Relaxed structures: ScCo2C

Hydrostatic pressure was applied to ScCo2C. The atoms and the lattice relaxed at each pressure.

ScCo2C (P6222), at 2.5 GPa, relaxed in r2SCAN (VASP):
{"group": "P6_222", "cell": {"a": 4.689, "c": 7.015}, "sites": [["C", "3d", 0, 0.5, "1/6"], ["Co", "6i", 0.1478, 0.2955, 0], ["Sc", "3c", 0, 0.5, "2/3"]]}

ScCo2C (P6222), at 2.5 GPa, relaxed in PBEsol (GPAW):
{"group": "P6_222", "cell": {"a": 4.681, "c": 6.946}, "sites": [["C", "3d", 0, 0.5, "1/6"], ["Co", "6i", 0.1466, 0.2931, 0], ["Sc", "3c", 0, 0.5, "2/3"]]}

ScCo2C (P6222), at 5 GPa, relaxed in r2SCAN (VASP):
{"group": "P6_222", "cell": {"a": 4.673, "c": 6.985}, "sites": [["C", "3d", 0, 0.5, "1/6"], ["Co", "6i", 0.1473, 0.2947, 0], ["Sc", "3c", 0, 0.5, "2/3"]]}

ScCo2C (P6222), at 5 GPa, relaxed in PBEsol (GPAW):
{"group": "P6_222", "cell": {"a": 4.666, "c": 6.916}, "sites": [["C", "3d", 0, 0.5, "1/6"], ["Co", "6i", 0.1462, 0.2923, 0], ["Sc", "3c", 0, 0.5, "2/3"]]}

ScCo2C (P6222), at 7.5 GPa, relaxed in r2SCAN (VASP):
{"group": "P6_222", "cell": {"a": 4.657, "c": 6.957}, "sites": [["C", "3d", 0, 0.5, "1/6"], ["Co", "6i", 0.147, 0.294, 0], ["Sc", "3c", 0, 0.5, "2/3"]]}

ScCo2C (P6222), at 7.5 GPa, relaxed in PBEsol (GPAW):
{"group": "P6_222", "cell": {"a": 4.651, "c": 6.887}, "sites": [["C", "3d", 0, 0.5, "1/6"], ["Co", "6i", 0.1458, 0.2916, 0], ["Sc", "3c", 0, 0.5, "2/3"]]}

ScCo2C (P6222), at 10 GPa, relaxed in r2SCAN (VASP):
{"group": "P6_222", "cell": {"a": 4.643, "c": 6.929}, "sites": [["C", "3d", 0, 0.5, "1/6"], ["Co", "6i", 0.1466, 0.2932, 0], ["Sc", "3c", 0, 0.5, "2/3"]]}

ScCo2C (P6222), at 10 GPa, relaxed in PBEsol (GPAW):
{"group": "P6_222", "cell": {"a": 4.638, "c": 6.858}, "sites": [["C", "3d", 0, 0.5, "1/6"], ["Co", "6i", 0.1454, 0.2908, 0], ["Sc", "3c", 0, 0.5, "2/3"]]}
